Relaxed structures from a DFT study of these cases:
- a 2-atom Ni cluster on bare β-Si3N4(0001)
- a single Ni adatom on bare β-Si3N4(0001)
- a 3-atom Ni cluster on bare β-Si3N4(0001)
- a 4-atom Ni cluster on bare β-Si3N4(0001)
- a 5-atom Ni cluster on bare β-Si3N4(0001)
- a 6-atom Ni cluster on bare β-Si3N4(0001)

They can include metastable forms and reference structures, such as a clean host or a free molecule. Learned potentials proposed many of the starting structures, and made any amorphous part.

A slab (H18N60Ni3Si45, net moment 2 μB), relaxed in PBEsol with the first 60 atoms held:
126
Lattice="13.1581 0 0 -6.5791 11.3953 0 0 0 25.8" pbc="T T F"
H 10.907 0.976 2
H 6.859 1.36 2
H 1.971 1.461 2
H 4.328 4.775 2
H 0.28 5.159 2
H 8.55 5.26 2
H -2.251 8.573 2
H 6.859 8.957 2
H 1.971 9.058 2
H 4.547 1.866 2.36
H -0.658 2.726 2.36
H 9.269 3.005 2.36
H -2.032 5.664 2.36
H 5.922 6.525 2.36
H 2.69 6.803 2.36
H 4.547 9.463 2.36
H -0.657 10.323 2.36
H -3.889 10.601 2.36
N 8.772 0 3.197
Si 10.487 0.212 3.197
Si 7.731 1.379 3.197
Si 1.52 2.207 3.197
N -0.204 2.392 3.197
N 4.609 2.426 3.197
N 8.752 2.779 3.197
N 2.193 3.798 3.197
Si 3.908 4.011 3.197
Si 1.152 5.177 3.197
Si 8.099 6.006 3.197
N -1.97 6.225 3.197
N 6.376 6.19 3.197
N 2.173 6.577 3.197
N -4.386 7.597 3.197
Si -2.672 7.809 3.197
Si 7.731 8.975 3.197
Si 1.52 9.804 3.197
N -0.204 9.989 3.197
N 4.609 10.023 3.197
N -4.406 10.375 3.197
N 4.386 0 4.649
N 10.985 1.02 4.649
N 1.97 1.372 4.649
N 6.782 1.406 4.649
Si 5.059 1.591 4.649
Si -1.152 2.42 4.649
Si 9.251 3.586 4.649
N -2.193 3.798 4.649
N 4.406 4.818 4.649
N 0.203 5.205 4.649
N 8.549 5.171 4.649
Si -1.52 5.39 4.649
Si 5.427 6.218 4.649
Si 2.672 7.384 4.649
N 4.386 7.597 4.649
N -2.173 8.617 4.649
N 1.97 8.969 4.649
N 6.782 9.003 4.649
Si 5.059 9.188 4.649
Si -1.152 10.017 4.649
Si -3.908 11.183 4.649
N 8.776 0.03 6.124
Si 10.496 0.212 6.121
Si 7.737 1.415 6.087
Si 1.495 2.186 6.092
N -0.228 2.375 6.125
N 4.659 2.408 6.131
N 8.744 2.83 6.125
N 2.196 3.787 6.146
Si 3.927 3.969 6.078
Si 1.149 5.167 6.086
Si 8.091 6.006 6.084
N 6.356 6.145 6.118
N -1.924 6.218 6.123
N 2.163 6.566 6.084
N -4.382 7.595 6.143
Si -2.648 7.802 6.093
Si 7.752 9.015 6.103
Si 1.479 9.844 6.064
N -0.236 9.981 6.109
N 4.606 10.011 6.093
N -4.413 10.427 6.127
Si 2.618 7.421 7.519
N 2.015 9.015 7.455
N 6.773 8.954 7.517
Si 5.07 9.13 7.511
N 11 0.957 7.616
N 6.812 1.324 7.56
N 2.053 1.442 7.567
N -2.182 3.807 7.608
N 4.353 4.813 7.568
N 0.265 5.218 7.602
N 8.541 5.214 7.584
Si 5.426 6.176 7.604
N 4.365 7.54 7.558
N -2.245 8.664 7.552
Si 5.083 1.555 7.665
Si -1.159 2.402 7.663
Si 9.253 3.589 7.664
Si -1.51 5.407 7.666
Si -1.099 10.007 7.682
Si -3.914 11.166 7.689
N -2.185 11.372 7.659
Si 7.994 1.378 8.795
Si 1.366 2.388 8.804
Si 3.888 3.75 8.814
Si 7.984 6.234 8.819
Si -2.753 7.638 8.804
Si 1.404 5.332 8.864
Si 1.514 9.76 8.975
N 4.366 9.787 8.989
N -0.122 9.918 9.04
Si 10.565 0.11 9.094
N 4.646 2.367 9.092
N -0.218 2.46 9.072
N 8.784 2.767 9.051
N -2.004 6.225 9.053
N 6.339 6.296 9.078
N 2.233 6.737 9.099
Si 7.608 9.145 9.088
N -4.51 10.436 9.075
N 2.223 3.855 9.303
N -4.408 7.674 9.305
N 2.233 11.361 9.29
Ni 3.328 8.29 9.597
Ni 5.867 7.886 10.053
Ni 5.741 10.264 10.074

A slab (H18N60Ni3Si45), relaxed in rev-vdW-DF2 with the first 60 atoms held:
126
Lattice="13.1581 0 0 -6.5791 11.3953 0 0 0 25.8" pbc="T T F"
H 10.907 0.976 2
H 6.859 1.36 2
H 1.971 1.461 2
H 4.328 4.775 2
H 0.28 5.159 2
H 8.55 5.26 2
H -2.251 8.573 2
H 6.859 8.957 2
H 1.971 9.058 2
H 4.547 1.866 2.36
H -0.658 2.726 2.36
H 9.269 3.005 2.36
H -2.032 5.664 2.36
H 5.922 6.525 2.36
H 2.69 6.803 2.36
H 4.547 9.463 2.36
H -0.657 10.323 2.36
H -3.889 10.601 2.36
N 8.772 0 3.197
Si 10.487 0.212 3.197
Si 7.731 1.379 3.197
Si 1.52 2.207 3.197
N -0.204 2.392 3.197
N 4.609 2.426 3.197
N 8.752 2.779 3.197
N 2.193 3.798 3.197
Si 3.908 4.011 3.197
Si 1.152 5.177 3.197
Si 8.099 6.006 3.197
N -1.97 6.225 3.197
N 6.376 6.19 3.197
N 2.173 6.577 3.197
N -4.386 7.597 3.197
Si -2.672 7.809 3.197
Si 7.731 8.975 3.197
Si 1.52 9.804 3.197
N -0.204 9.989 3.197
N 4.609 10.023 3.197
N -4.406 10.375 3.197
N 4.386 0 4.649
N 10.985 1.02 4.649
N 1.97 1.372 4.649
N 6.782 1.406 4.649
Si 5.059 1.591 4.649
Si -1.152 2.42 4.649
Si 9.251 3.586 4.649
N -2.193 3.798 4.649
N 4.406 4.818 4.649
N 0.203 5.205 4.649
N 8.549 5.171 4.649
Si -1.52 5.39 4.649
Si 5.427 6.218 4.649
Si 2.672 7.384 4.649
N 4.386 7.597 4.649
N -2.173 8.617 4.649
N 1.97 8.969 4.649
N 6.782 9.003 4.649
Si 5.059 9.188 4.649
Si -1.152 10.017 4.649
Si -3.908 11.183 4.649
N 8.773 0.028 6.129
Si 10.496 0.212 6.124
Si 7.735 1.415 6.094
Si 1.494 2.187 6.099
N -0.23 2.373 6.131
N 4.654 2.404 6.136
N 8.745 2.828 6.13
Si 3.93 3.971 6.087
Si 1.153 5.176 6.092
Si 8.09 6.006 6.088
N 6.36 6.139 6.119
N -1.922 6.216 6.13
N 2.163 6.577 6.097
N -4.384 7.597 6.144
Si -2.648 7.799 6.097
Si 7.746 9.015 6.109
Si 1.48 9.836 6.077
N -0.239 9.981 6.118
N 4.612 10.015 6.098
N -4.42 10.43 6.136
N 2.197 3.789 6.153
Si 2.642 7.434 7.535
N 4.373 7.54 7.505
N 6.77 8.948 7.532
N 2.01 9.02 7.482
Si 5.062 9.12 7.516
N 10.992 0.959 7.625
N 6.806 1.329 7.571
N 2.038 1.444 7.588
N -2.18 3.807 7.614
N 4.363 4.812 7.581
N 0.275 5.226 7.615
N 8.544 5.214 7.591
Si 5.422 6.189 7.602
N -2.249 8.654 7.563
Si 5.076 1.553 7.674
Si -1.16 2.399 7.672
Si 9.253 3.591 7.67
Si -1.498 5.405 7.676
Si -1.112 10.001 7.692
Si -3.932 11.169 7.704
N -2.2 11.37 7.671
Si 7.966 1.397 8.83
Si 1.368 2.395 8.837
Si -2.725 7.637 8.837
Si 3.904 3.771 8.851
Si 1.399 5.356 8.895
Si 7.995 6.201 8.856
Si 1.489 9.759 9.006
N 4.343 9.786 8.996
Si 10.546 0.118 9.107
N 4.631 2.363 9.106
N -0.22 2.475 9.087
N 8.778 2.779 9.066
N -1.983 6.217 9.075
N 6.344 6.312 9.084
N 2.26 6.75 9.116
Si 7.613 9.1 9.096
N -0.15 9.915 9.063
N -4.523 10.412 9.095
N 2.226 3.872 9.316
N -4.392 7.652 9.309
N 2.21 11.37 9.301
Ni 3.286 8.354 9.755
Ni 5.725 10.239 10.08
Ni 5.922 7.827 10.172

A slab (H18N60Ni4Si45, net moment 4 μB), relaxed in r2SCAN+rVV10 with the first 60 atoms held:
127
Lattice="13.1581 0 0 -6.5791 11.3953 0 0 0 25.8" pbc="T T F"
H 10.907 0.976 2
H 6.859 1.36 2
H 1.971 1.461 2
H 4.328 4.775 2
H 0.28 5.159 2
H 8.55 5.26 2
H -2.251 8.573 2
H 6.859 8.957 2
H 1.971 9.058 2
H 4.547 1.866 2.36
H -0.658 2.726 2.36
H 9.269 3.005 2.36
H -2.032 5.664 2.36
H 5.922 6.525 2.36
H 2.69 6.803 2.36
H 4.547 9.463 2.36
H -0.657 10.323 2.36
H -3.889 10.601 2.36
N 8.772 0 3.197
Si 10.487 0.212 3.197
Si 7.731 1.379 3.197
Si 1.52 2.207 3.197
N -0.204 2.392 3.197
N 4.609 2.426 3.197
N 8.752 2.779 3.197
N 2.193 3.798 3.197
Si 3.908 4.011 3.197
Si 1.152 5.177 3.197
Si 8.099 6.006 3.197
N -1.97 6.225 3.197
N 6.376 6.19 3.197
N 2.173 6.577 3.197
N -4.386 7.597 3.197
Si -2.672 7.809 3.197
Si 7.731 8.975 3.197
Si 1.52 9.804 3.197
N -0.204 9.989 3.197
N 4.609 10.023 3.197
N -4.406 10.375 3.197
N 4.386 0 4.649
N 10.985 1.02 4.649
N 1.97 1.372 4.649
N 6.782 1.406 4.649
Si 5.059 1.591 4.649
Si -1.152 2.42 4.649
Si 9.251 3.586 4.649
N -2.193 3.798 4.649
N 4.406 4.818 4.649
N 0.203 5.205 4.649
N 8.549 5.171 4.649
Si -1.52 5.39 4.649
Si 5.427 6.218 4.649
Si 2.672 7.384 4.649
N 4.386 7.597 4.649
N -2.173 8.617 4.649
N 1.97 8.969 4.649
N 6.782 9.003 4.649
Si 5.059 9.188 4.649
Si -1.152 10.017 4.649
Si -3.908 11.183 4.649
N 8.782 0.002 6.123
Si 10.508 0.188 6.08
Si 7.746 1.396 6.073
Si 1.471 2.219 6.07
N -0.248 2.348 6.122
N 4.643 2.419 6.113
N 8.723 2.82 6.109
N 2.186 3.797 6.13
Si 3.912 4 6.079
Si 1.156 5.212 6.112
Si 8.075 6.002 6.076
N -1.964 6.191 6.1
N 6.354 6.158 6.108
N 2.186 6.605 6.105
N 8.763 7.603 6.126
Si -2.66 7.762 6.08
Si 7.747 9.003 6.079
Si 1.516 9.805 6.106
N -0.206 10.005 6.075
N 4.667 10.018 6.12
N -4.417 10.427 6.118
N 6.796 1.303 7.542
N 4.325 4.853 7.549
N 8.626 5.235 7.545
N -2.175 8.589 7.49
Si -1.176 9.991 7.491
N 4.364 0.017 7.649
N 10.882 1.004 7.569
N 1.976 1.454 7.564
Si 5.088 1.635 7.641
Si 9.235 3.59 7.638
N 10.949 3.774 7.592
N 0.22 5.184 7.557
Si -1.516 5.352 7.591
Si 5.431 6.219 7.634
Si 2.712 7.428 7.58
N 4.427 7.625 7.564
N 1.925 9 7.576
N 6.866 9.027 7.591
Si -3.951 11.258 7.594
Si -1.196 2.382 7.653
Si 5.109 9.203 7.655
Si 7.96 1.385 8.782
Si 1.302 2.434 8.803
Si 3.79 3.814 8.783
Si 7.988 6.212 8.774
Si -5.13 9.032 8.825
Si 3.799 11.331 8.805
N 4.586 2.433 9.024
N 8.743 2.764 9.017
N -1.962 6.209 8.997
N 6.4 6.246 9.007
N 2.263 6.596 8.982
N -0.349 10.051 9.008
N -0.275 2.373 9.057
Si 1.108 5.358 9.075
Si -2.481 7.829 9.064
Si 1.357 9.665 9.119
N 4.632 9.985 9.058
N -4.244 10.397 9.062
N 2.144 3.853 9.269
N -4.296 7.616 9.265
N 2.137 11.318 9.282
Ni -2.312 10.357 9.518
Ni -0.6 6.29 10.292
Ni 1.414 7.664 10.272
Ni -0.725 8.692 10.287

A slab (H18N60Ni4Si45, net moment 4 μB), relaxed in r2SCAN+rVV10 with the first 60 atoms held:
127
Lattice="13.1581 0 0 -6.5791 11.3953 0 0 0 25.8" pbc="T T F"
H 10.907 0.976 2
H 6.859 1.36 2
H 1.971 1.461 2
H 4.328 4.775 2
H 0.28 5.159 2
H 8.55 5.26 2
H -2.251 8.573 2
H 6.859 8.957 2
H 1.971 9.058 2
H 4.547 1.866 2.36
H -0.658 2.726 2.36
H 9.269 3.005 2.36
H -2.032 5.664 2.36
H 5.922 6.525 2.36
H 2.69 6.803 2.36
H 4.547 9.463 2.36
H -0.657 10.323 2.36
H -3.889 10.601 2.36
N 8.772 0 3.197
Si 10.487 0.212 3.197
Si 7.731 1.379 3.197
Si 1.52 2.207 3.197
N -0.204 2.392 3.197
N 4.609 2.426 3.197
N 8.752 2.779 3.197
N 2.193 3.798 3.197
Si 3.908 4.011 3.197
Si 1.152 5.177 3.197
Si 8.099 6.006 3.197
N -1.97 6.225 3.197
N 6.376 6.19 3.197
N 2.173 6.577 3.197
N -4.386 7.597 3.197
Si -2.672 7.809 3.197
Si 7.731 8.975 3.197
Si 1.52 9.804 3.197
N -0.204 9.989 3.197
N 4.609 10.023 3.197
N -4.406 10.375 3.197
N 4.386 0 4.649
N 10.985 1.02 4.649
N 1.97 1.372 4.649
N 6.782 1.406 4.649
Si 5.059 1.591 4.649
Si -1.152 2.42 4.649
Si 9.251 3.586 4.649
N -2.193 3.798 4.649
N 4.406 4.818 4.649
N 0.203 5.205 4.649
N 8.549 5.171 4.649
Si -1.52 5.39 4.649
Si 5.427 6.218 4.649
Si 2.672 7.384 4.649
N 4.386 7.597 4.649
N -2.173 8.617 4.649
N 1.97 8.969 4.649
N 6.782 9.003 4.649
Si 5.059 9.188 4.649
Si -1.152 10.017 4.649
Si -3.908 11.183 4.649
Si 10.502 0.195 6.076
Si 7.766 1.412 6.081
Si 1.497 2.211 6.074
N -0.225 2.346 6.109
N 4.595 2.415 6.076
N 8.779 2.801 6.099
N 2.187 3.806 6.124
Si 3.909 4.007 6.107
Si 1.163 5.208 6.08
Si 8.065 5.992 6.112
N -1.909 6.21 6.122
N 6.344 6.187 6.105
N 2.149 6.63 6.12
N -4.382 7.592 6.129
Si -2.658 7.761 6.07
Si 7.737 8.985 6.079
Si 1.488 9.805 6.079
N -0.243 9.951 6.118
N 4.647 10.021 6.108
N -4.418 10.409 6.113
N 2.193 11.384 6.125
N 10.892 1.055 7.545
N 2.054 1.435 7.542
N 6.808 1.42 7.492
Si 5.095 1.584 7.492
N 6.792 8.918 7.549
Si -1.147 2.404 7.639
Si 9.283 3.609 7.59
N -2.163 3.798 7.591
N 4.401 4.765 7.577
N 0.269 5.125 7.569
N 8.558 5.196 7.557
Si 5.369 6.232 7.58
N 4.341 7.62 7.565
N -2.242 8.577 7.564
N 1.906 9.029 7.591
Si 5.056 9.192 7.635
Si -1.196 9.942 7.593
Si -3.959 11.185 7.641
Si -1.464 5.37 7.653
Si 2.634 7.419 7.655
N -2.197 11.37 7.65
Si 10.362 0.015 8.775
Si 1.399 2.402 8.783
Si 1.446 5.222 8.806
Si -2.76 7.508 8.803
Si 7.96 8.972 8.783
Si 1.321 10.033 8.825
N 4.627 2.269 9.008
N -0.187 2.392 9.018
N 8.769 2.793 8.996
N 6.313 6.259 8.983
N 4.548 10.018 9.008
N -4.399 10.351 9.025
Si 7.622 1.536 9.066
Si 4.109 3.94 9.12
Si 7.964 5.878 9.075
N -1.916 6.174 9.057
N 2.194 6.616 9.059
N -0.305 10.115 9.063
N 8.709 0.067 9.27
N 2.287 3.788 9.284
N 8.749 7.527 9.272
Ni 5.338 0.41 9.52
Ni 5.996 2.616 10.287
Ni 8.012 3.929 10.29
Ni 5.823 4.986 10.271

A slab (H18N60Ni4Si45, net moment 6 μB), relaxed in r2SCAN+rVV10 with the first 60 atoms held:
127
Lattice="13.1581 0 0 -6.5791 11.3953 0 0 0 25.8" pbc="T T F"
H 10.907 0.976 2
H 6.859 1.36 2
H 1.971 1.461 2
H 4.328 4.775 2
H 0.28 5.159 2
H 8.55 5.26 2
H -2.251 8.573 2
H 6.859 8.957 2
H 1.971 9.058 2
H 4.547 1.866 2.36
H -0.658 2.726 2.36
H 9.269 3.005 2.36
H -2.032 5.664 2.36
H 5.922 6.525 2.36
H 2.69 6.803 2.36
H 4.547 9.463 2.36
H -0.657 10.323 2.36
H -3.889 10.601 2.36
N 8.772 0 3.197
Si 10.487 0.212 3.197
Si 7.731 1.379 3.197
Si 1.52 2.207 3.197
N -0.204 2.392 3.197
N 4.609 2.426 3.197
N 8.752 2.779 3.197
N 2.193 3.798 3.197
Si 3.908 4.011 3.197
Si 1.152 5.177 3.197
Si 8.099 6.006 3.197
N -1.97 6.225 3.197
N 6.376 6.19 3.197
N 2.173 6.577 3.197
N -4.386 7.597 3.197
Si -2.672 7.809 3.197
Si 7.731 8.975 3.197
Si 1.52 9.804 3.197
N -0.204 9.989 3.197
N 4.609 10.023 3.197
N -4.406 10.375 3.197
N 4.386 0 4.649
N 10.985 1.02 4.649
N 1.97 1.372 4.649
N 6.782 1.406 4.649
Si 5.059 1.591 4.649
Si -1.152 2.42 4.649
Si 9.251 3.586 4.649
N -2.193 3.798 4.649
N 4.406 4.818 4.649
N 0.203 5.205 4.649
N 8.549 5.171 4.649
Si -1.52 5.39 4.649
Si 5.427 6.218 4.649
Si 2.672 7.384 4.649
N 4.386 7.597 4.649
N -2.173 8.617 4.649
N 1.97 8.969 4.649
N 6.782 9.003 4.649
Si 5.059 9.188 4.649
Si -1.152 10.017 4.649
Si -3.908 11.183 4.649
Si 10.512 0.177 6.078
Si 7.745 1.387 6.07
Si 1.482 2.206 6.075
N -0.241 2.362 6.12
N 4.658 2.438 6.107
N 8.722 2.816 6.106
N 2.181 3.795 6.135
Si 3.913 3.997 6.077
Si 1.165 5.202 6.098
Si 8.083 6.009 6.074
N 6.357 6.144 6.11
N -1.968 6.206 6.096
N 2.183 6.598 6.103
N -4.389 7.606 6.127
Si -2.662 7.8 6.103
Si 7.745 9.006 6.077
Si 1.498 9.804 6.102
N -0.22 9.989 6.096
N 4.662 10.004 6.123
N -4.424 10.423 6.114
N 2.208 11.391 6.123
N 6.806 1.293 7.534
N 8.647 5.243 7.545
Si -1.568 5.309 7.546
N -2.186 8.629 7.541
N 4.362 0.04 7.558
N 10.915 0.994 7.566
N 1.996 1.441 7.552
Si 5.085 1.603 7.625
Si -1.18 2.374 7.644
Si 9.21 3.581 7.635
N 10.934 3.748 7.592
N 4.304 4.855 7.553
N 0.205 5.236 7.557
Si 5.441 6.193 7.638
Si 2.721 7.409 7.572
N 4.42 7.589 7.602
N 6.839 8.935 7.564
N 1.968 8.987 7.553
Si -1.193 10.068 7.561
Si -3.92 11.22 7.633
Si 5.109 9.175 7.651
Ni 0.022 7.186 8.426
Si 7.96 1.389 8.777
Si 1.345 2.378 8.803
Si 3.841 3.775 8.776
Si 7.976 6.208 8.774
Si -5.153 9.045 8.801
Si 3.839 11.33 8.804
N -1.868 6.257 8.932
N -0.241 2.429 9.038
N 4.653 2.418 9.027
N 8.728 2.777 9.024
N 6.391 6.179 9.021
N 2.05 6.646 8.951
N -0.246 10.048 8.97
N -4.366 10.422 9.042
Si -2.511 7.836 9.102
Si 1.416 9.713 9.085
N 4.64 9.965 9.055
Si 1.099 5.213 9.168
N 2.196 3.802 9.277
N -4.316 7.611 9.27
N 2.184 11.345 9.272
Ni -0.774 8.793 10.273
Ni -0.601 6.101 10.376
Ni 1.412 7.816 10.357

A slab (H18N60Ni4Si45, net moment 4 μB), relaxed in PBEsol with the first 60 atoms held:
127
Lattice="13.1581 0 0 -6.5791 11.3953 0 0 0 25.8" pbc="T T F"
H 10.907 0.976 2
H 6.859 1.36 2
H 1.971 1.461 2
H 4.328 4.775 2
H 0.28 5.159 2
H 8.55 5.26 2
H -2.251 8.573 2
H 6.859 8.957 2
H 1.971 9.058 2
H 4.547 1.866 2.36
H -0.658 2.726 2.36
H 9.269 3.005 2.36
H -2.032 5.664 2.36
H 5.922 6.525 2.36
H 2.69 6.803 2.36
H 4.547 9.463 2.36
H -0.657 10.323 2.36
H -3.889 10.601 2.36
N 8.772 0 3.197
Si 10.487 0.212 3.197
Si 7.731 1.379 3.197
Si 1.52 2.207 3.197
N -0.204 2.392 3.197
N 4.609 2.426 3.197
N 8.752 2.779 3.197
N 2.193 3.798 3.197
Si 3.908 4.011 3.197
Si 1.152 5.177 3.197
Si 8.099 6.006 3.197
N -1.97 6.225 3.197
N 6.376 6.19 3.197
N 2.173 6.577 3.197
N -4.386 7.597 3.197
Si -2.672 7.809 3.197
Si 7.731 8.975 3.197
Si 1.52 9.804 3.197
N -0.204 9.989 3.197
N 4.609 10.023 3.197
N -4.406 10.375 3.197
N 4.386 0 4.649
N 10.985 1.02 4.649
N 1.97 1.372 4.649
N 6.782 1.406 4.649
Si 5.059 1.591 4.649
Si -1.152 2.42 4.649
Si 9.251 3.586 4.649
N -2.193 3.798 4.649
N 4.406 4.818 4.649
N 0.203 5.205 4.649
N 8.549 5.171 4.649
Si -1.52 5.39 4.649
Si 5.427 6.218 4.649
Si 2.672 7.384 4.649
N 4.386 7.597 4.649
N -2.173 8.617 4.649
N 1.97 8.969 4.649
N 6.782 9.003 4.649
Si 5.059 9.188 4.649
Si -1.152 10.017 4.649
Si -3.908 11.183 4.649
Si 10.505 0.2 6.086
Si 7.77 1.41 6.079
Si 1.501 2.207 6.083
N -0.223 2.346 6.114
N 4.586 2.417 6.076
N 8.785 2.798 6.104
N 2.184 3.807 6.138
Si 3.907 4.013 6.115
Si 1.156 5.206 6.09
Si 8.069 5.988 6.122
N -1.905 6.208 6.131
N 6.345 6.187 6.112
N 2.145 6.629 6.126
N -4.38 7.591 6.147
Si -2.653 7.765 6.081
Si 7.731 8.98 6.088
Si 1.489 9.801 6.091
N -0.244 9.954 6.125
N 4.647 10.022 6.113
N -4.42 10.406 6.118
N 2.197 11.382 6.139
N 6.805 1.43 7.481
Si 5.089 1.585 7.492
N 10.895 1.067 7.556
N 2.065 1.428 7.551
Si 9.278 3.598 7.607
N -2.166 3.796 7.608
N 4.413 4.755 7.591
N 0.267 5.119 7.585
N 8.555 5.188 7.572
Si 5.369 6.233 7.589
N 4.332 7.616 7.567
N -2.238 8.58 7.582
N 6.777 8.906 7.558
N 1.89 9.02 7.61
Si 5.04 9.193 7.643
Si -1.187 9.947 7.611
Si -1.132 2.413 7.651
Si -1.469 5.375 7.67
Si 2.624 7.409 7.67
Si -3.967 11.169 7.655
N -2.203 11.365 7.664
Si 10.352 0.023 8.784
Si 1.421 2.405 8.796
Si 1.464 5.204 8.816
Si -2.773 7.5 8.816
Si 7.952 8.952 8.794
Si 1.329 10.038 8.857
N -0.173 2.408 9.04
N 8.76 2.783 9.03
N 6.298 6.274 9.014
N 4.522 10.009 9.027
N -4.402 10.335 9.047
Si 7.585 1.522 9.074
N 4.635 2.23 9.053
Si 7.956 5.856 9.101
N -1.922 6.164 9.089
N 2.204 6.61 9.088
N -0.308 10.17 9.09
Si 4.155 3.943 9.153
N 8.704 0.088 9.297
N 2.325 3.78 9.315
N 8.736 7.507 9.306
Ni 5.365 0.465 9.472
Ni 6.005 2.629 10.284
Ni 7.991 3.912 10.274
Ni 5.862 4.979 10.265

A slab (H18N60Ni4Si45), relaxed in rev-vdW-DF2 with the first 60 atoms held:
127
Lattice="13.1581 0 0 -6.5791 11.3953 0 0 0 25.8" pbc="T T F"
H 10.907 0.976 2
H 6.859 1.36 2
H 1.971 1.461 2
H 4.328 4.775 2
H 0.28 5.159 2
H 8.55 5.26 2
H -2.251 8.573 2
H 6.859 8.957 2
H 1.971 9.058 2
H 4.547 1.866 2.36
H -0.658 2.726 2.36
H 9.269 3.005 2.36
H -2.032 5.664 2.36
H 5.922 6.525 2.36
H 2.69 6.803 2.36
H 4.547 9.463 2.36
H -0.657 10.323 2.36
H -3.889 10.601 2.36
N 8.772 0 3.197
Si 10.487 0.212 3.197
Si 7.731 1.379 3.197
Si 1.52 2.207 3.197
N -0.204 2.392 3.197
N 4.609 2.426 3.197
N 8.752 2.779 3.197
N 2.193 3.798 3.197
Si 3.908 4.011 3.197
Si 1.152 5.177 3.197
Si 8.099 6.006 3.197
N -1.97 6.225 3.197
N 6.376 6.19 3.197
N 2.173 6.577 3.197
N -4.386 7.597 3.197
Si -2.672 7.809 3.197
Si 7.731 8.975 3.197
Si 1.52 9.804 3.197
N -0.204 9.989 3.197
N 4.609 10.023 3.197
N -4.406 10.375 3.197
N 4.386 0 4.649
N 10.985 1.02 4.649
N 1.97 1.372 4.649
N 6.782 1.406 4.649
Si 5.059 1.591 4.649
Si -1.152 2.42 4.649
Si 9.251 3.586 4.649
N -2.193 3.798 4.649
N 4.406 4.818 4.649
N 0.203 5.205 4.649
N 8.549 5.171 4.649
Si -1.52 5.39 4.649
Si 5.427 6.218 4.649
Si 2.672 7.384 4.649
N 4.386 7.597 4.649
N -2.173 8.617 4.649
N 1.97 8.969 4.649
N 6.782 9.003 4.649
Si 5.059 9.188 4.649
Si -1.152 10.017 4.649
Si -3.908 11.183 4.649
Si 10.507 0.196 6.089
Si 7.77 1.409 6.082
Si 1.5 2.21 6.087
N -0.225 2.344 6.122
N 4.6 2.417 6.094
N 8.784 2.801 6.113
N 2.185 3.807 6.132
Si 3.909 4.013 6.121
Si 1.157 5.207 6.094
Si 8.068 5.985 6.13
N -1.906 6.209 6.136
N 6.343 6.185 6.117
N 2.146 6.63 6.13
N -4.38 7.589 6.149
Si -2.653 7.767 6.087
Si 7.734 8.982 6.093
Si 1.489 9.802 6.095
N -0.245 9.958 6.129
N 4.649 10.017 6.12
N -4.419 10.411 6.126
N 2.197 11.382 6.134
N 6.821 1.417 7.498
Si 5.108 1.598 7.524
N 10.895 1.053 7.565
N 2.062 1.443 7.566
Si 9.277 3.596 7.622
N -2.166 3.796 7.611
N 4.393 4.763 7.6
N 0.265 5.122 7.592
N 8.551 5.186 7.589
Si 5.369 6.228 7.6
N 4.336 7.616 7.579
N -2.236 8.586 7.591
N 6.789 8.912 7.569
N 1.895 9.02 7.613
Si -1.189 9.958 7.618
Si -1.14 2.403 7.661
Si -1.47 5.374 7.675
Si 2.625 7.411 7.676
Si 5.052 9.191 7.655
Si -3.968 11.185 7.663
N -2.205 11.381 7.669
Si 10.381 0.02 8.821
Si 1.403 2.393 8.831
Si 1.436 5.219 8.85
Si 7.942 8.977 8.828
Si -2.755 7.523 8.85
Si 1.335 10.001 8.892
N 6.309 6.281 9.018
Si 7.626 1.502 9.079
N 4.656 2.253 9.113
N -0.194 2.394 9.063
N 8.808 2.755 9.063
Si 7.962 5.879 9.122
N -1.93 6.162 9.099
N 2.192 6.621 9.101
N 4.551 10.002 9.051
N -0.304 10.161 9.1
N -4.402 10.36 9.065
Si 4.125 3.977 9.182
N 8.72 0.058 9.307
N 2.293 3.785 9.329
N 8.746 7.533 9.321
Ni 5.353 0.459 9.534
Ni 6.094 2.648 10.232
Ni 5.907 4.915 10.227
Ni 8.261 3.991 10.328
